Relaxed point defects in YAl7N8 (Cm)

Each is one defect in a periodic cell, named by the atoms that it adds and removes. Nearby atoms may have rearranged, and its site needn't be the most stable one. Unless it was free, the lattice is the bulk crystal's, which may come from another functional.

Sr in place of one Y atom (Al28N32SrY3, charge +1, atomic moments summing to 1.5 μB), relaxed in HSE06:
64
Lattice="-5.0444 6.3776 5.5567 5.0444 6.3776 -5.5567 -5.1376 6.3776 -5.5599" pbc="T T T"
Al -0.071 11.111 -8.32
N -0.802 9.558 -7.552
Al -2.663 9.562 -7.393
Al -2.52 12.735 -7.357
Al -2.703 15.916 -7.392
N -0.59 12.727 -7.343
Y -0.068 9.601 -5.556
Y -5.125 12.793 -5.564
N -2.862 6.378 -5.513
Al -0.102 6.373 -5.458
N 1.954 6.386 -5.496
Al -5.113 9.634 -5.484
N -3.146 9.559 -5.481
N 2.116 9.566 -5.505
N -2.937 12.752 -5.502
Al -0.053 12.759 -5.45
N -3.134 15.94 -5.495
Al -5.147 15.972 -5.441
Al -2.516 7.934 -4.535
N -0.638 7.862 -4.469
Al 2.436 7.994 -4.509
N -5.768 11.059 -4.501
Al -2.563 11.178 -4.521
Al -2.552 14.339 -4.536
N -5.779 14.491 -4.475
N -5.764 17.417 -4.472
N -0.689 11.316 -4.429
N -5.836 8.266 -4.333
Al -5.129 11.119 -2.774
N -3.19 4.737 -2.706
Al -0.019 4.811 -2.738
N 1.898 4.802 -2.699
Al -5.057 7.931 -2.666
Al -0.044 7.917 -2.724
N 1.87 7.918 -2.684
N -3.17 7.977 -2.703
N -3.22 11.105 -2.706
Al 0.015 11.108 -2.741
Al -5.135 14.39 -2.747
N -3.212 14.381 -2.719
N -0.835 12.743 -2.222
N -5.864 9.516 -2.088
N -0.757 6.355 -1.998
Al -2.491 3.181 -1.804
N -0.552 3.163 -1.785
Al -2.619 6.346 -1.825
Al -2.475 9.554 -1.797
N -0.55 9.556 -1.791
Al -7.543 12.745 -1.794
N -5.613 12.733 -1.822
Al -2.756 12.748 -1.85
Sr -0.056 0.14 -0.087
Y -5.117 9.581 -0.047
N -2.935 9.564 0.044
N -3.113 6.373 0.075
Al -2.503 4.771 1.016
Al -2.508 7.991 1.017
Al -2.484 11.135 1.027
Al -7.597 11.188 1.021
N -5.713 7.866 1.075
N -5.705 11.266 1.09
Al -5.033 8.006 2.772
N -3.136 4.798 2.855
N -3.144 7.931 2.858

Sr in place of one Y atom (Al28N32SrY3, atomic moments summing to 0.8 μB), relaxed in HSE06:
64
Lattice="-5.0444 6.3776 5.5567 5.0444 6.3776 -5.5567 -5.1376 6.3776 -5.5599" pbc="T T T"
Al -0.079 11.133 -8.307
N -0.804 9.564 -7.544
Al -2.669 9.575 -7.377
Al -2.513 12.754 -7.36
Al -2.669 15.934 -7.377
N -0.592 12.754 -7.348
Y -0.039 9.57 -5.556
Y -5.127 12.754 -5.556
N -2.804 6.377 -5.512
N 1.928 6.377 -5.501
N -3.152 9.565 -5.481
N 2.139 9.57 -5.511
N -2.942 12.755 -5.502
Al -0.063 12.754 -5.469
N -3.152 15.943 -5.481
Al -0.119 6.377 -5.448
Al -5.162 9.554 -5.435
Al -5.162 15.955 -5.436
Al -2.537 7.946 -4.528
N -0.653 7.866 -4.453
Al 2.559 7.984 -4.528
N -5.772 11.044 -4.478
Al -2.563 11.168 -4.533
N -0.684 11.292 -4.466
Al -2.563 14.341 -4.533
N -5.772 14.466 -4.478
N -5.78 8.127 -4.446
N -5.78 17.382 -4.446
Al -5.124 7.999 -2.751
Al 0.001 11.116 -2.772
N -3.192 4.755 -2.702
Al -0.021 4.822 -2.725
N 1.895 4.816 -2.693
Al -0.021 7.932 -2.725
N 1.896 7.938 -2.693
N -3.192 7.999 -2.702
Al -5.135 11.109 -2.747
N -3.217 11.113 -2.714
Al -5.135 14.4 -2.748
N -3.217 14.396 -2.714
N -0.861 12.754 -2.256
N -0.758 6.377 -1.992
N -5.849 9.567 -1.987
Al -2.481 3.197 -1.805
N -0.551 3.182 -1.794
Al -2.632 6.377 -1.832
Al -2.481 9.557 -1.805
N -0.552 9.571 -1.794
Al -7.522 12.754 -1.798
N -5.604 12.755 -1.827
Al -2.769 12.754 -1.846
Y -5.084 9.562 0.001
N -2.905 9.562 0.045
N -3.114 6.377 0.077
Al -2.5 4.767 1.021
Al -2.499 7.987 1.021
Al -2.486 11.147 1.029
Al -7.581 11.185 1.028
N -5.729 7.839 1.09
N -5.698 11.265 1.104
Al -5.043 8.015 2.785
N -3.146 4.814 2.861
N -3.146 7.94 2.862
Sr -5.034 6.377 5.393

Sr in place of one Y atom (Al28N32SrY3, charge +3), loosely relaxed in HSE06:
64
Lattice="-5.0444 6.3776 5.5567 5.0444 6.3776 -5.5567 -5.1376 6.3776 -5.5599" pbc="T T T"
N -1.121 11.983 -9.603
N -1.197 13.253 -9.508
Al -0.023 11.203 -8.135
N -0.755 9.613 -7.599
Al -2.597 9.54 -7.475
Al -2.64 15.903 -7.487
Al -2.557 12.701 -7.26
N -0.58 12.692 -7.107
Al -4.817 10.124 -5.849
Sr -4.931 7.403 -5.749
Al -4.969 15.833 -5.693
Y -0.024 9.592 -5.555
N -2.856 6.374 -5.545
N 2.205 9.425 -5.478
N -3.079 9.542 -5.534
N -3.088 12.711 -5.46
N -3.105 15.946 -5.547
N -5.712 10.973 -4.563
N -0.599 7.838 -4.484
Al 2.23 7.796 -4.537
Al -2.437 7.909 -4.508
Al -2.497 11.2 -4.492
Al -2.559 14.295 -4.537
N -5.77 14.754 -4.479
N -0.642 11.271 -4.416
Al -0.05 4.835 -2.813
Al -5.074 11.068 -2.816
Al -5.076 14.426 -2.758
N -3.19 4.734 -2.714
N 1.873 4.789 -2.689
N -3.202 7.938 -2.733
Al -0.032 7.89 -2.731
N 1.873 7.87 -2.659
N -3.179 11.093 -2.72
Al -0.008 11.216 -2.679
N -3.171 14.366 -2.727
Al -5.091 7.811 -2.55
N -5.827 9.451 -2.177
N -0.728 6.339 -1.961
N -5.664 12.734 -1.962
N -0.744 12.755 -1.963
N -0.52 3.181 -1.858
Al -7.569 12.701 -1.868
Al -2.458 3.134 -1.808
Al -2.597 6.336 -1.818
N -0.558 9.538 -1.836
Al -2.489 9.565 -1.815
Al -2.617 12.724 -1.841
Y -5.16 9.559 -0.09
N -2.945 9.62 0.036
Al -5.252 12.732 -0.027
N -3.325 12.715 -0.037
N -2.999 6.37 0.108
Y -0.155 6.514 0.105
Al -5.014 6.347 0.215
Al -2.461 4.674 1.017
N -5.737 7.845 1.029
Al -2.523 8.074 1.034
Al -7.605 11.196 0.99
Al -2.768 11.225 0.96
N -5.731 11.263 1.036
Al -5.09 7.91 2.705
N -3.123 4.757 2.809
N -3.165 7.932 2.841

Sr in place of one Y atom (Al28N32SrY3, charge +2, atomic moments summing to 0.7 μB), loosely relaxed in HSE06:
64
Lattice="-5.0444 6.3776 5.5567 5.0444 6.3776 -5.5567 -5.1376 6.3776 -5.5599" pbc="T T T"
N -0.988 11.912 -9.712
N -1.187 13.278 -9.491
Al -0.052 11.214 -8.188
N -0.773 9.609 -7.603
Al -2.62 9.552 -7.465
Al -2.664 15.911 -7.463
Al -2.533 12.719 -7.299
N -0.571 12.681 -7.105
Sr -4.917 7.228 -5.76
Al -4.881 10.038 -5.808
Al -5.022 15.893 -5.656
N -2.77 6.374 -5.551
Y 0.015 9.584 -5.577
N 2.237 9.418 -5.459
N -3.119 9.531 -5.523
N -3.046 12.726 -5.468
N -3.142 15.962 -5.53
N -5.712 11.001 -4.563
Al 2.293 7.771 -4.491
Al -2.445 7.926 -4.507
N -0.61 7.868 -4.477
Al -2.507 11.197 -4.504
Al -2.552 14.313 -4.54
N -5.767 14.72 -4.487
N -0.647 11.249 -4.437
Al -0.043 4.839 -2.8
Al -5.083 11.07 -2.815
Al -5.084 14.425 -2.765
N -3.197 4.729 -2.697
N 1.859 4.799 -2.678
N -3.221 7.945 -2.73
Al -0.049 7.915 -2.725
N -3.191 11.089 -2.724
Al -0.022 11.213 -2.699
N -3.18 14.373 -2.727
Al -5.133 7.796 -2.585
N 1.829 7.9 -2.629
N -5.847 9.456 -2.167
N -0.753 6.352 -1.976
N -5.649 12.734 -1.96
N -0.78 12.757 -2.033
N -0.533 3.17 -1.853
Al -7.545 12.71 -1.874
Al -2.459 3.135 -1.802
Al -2.618 6.339 -1.814
Al -2.493 9.568 -1.812
N -0.574 9.561 -1.822
Al -2.642 12.727 -1.834
Y -5.115 9.578 -0.095
Al -5.273 12.736 0.003
N -3.33 12.714 -0.016
N -3.019 6.367 0.113
Y -0.1 6.517 0.065
N -2.909 9.631 0.052
Al -5.033 6.348 0.209
Al -2.46 4.685 1.022
N -5.726 7.87 1.016
Al -2.514 8.062 1.031
Al -7.607 11.19 1.007
Al -2.661 11.252 0.992
N -5.737 11.248 1.055
Al -5.095 7.918 2.706
N -3.13 4.771 2.816
N -3.165 7.932 2.839
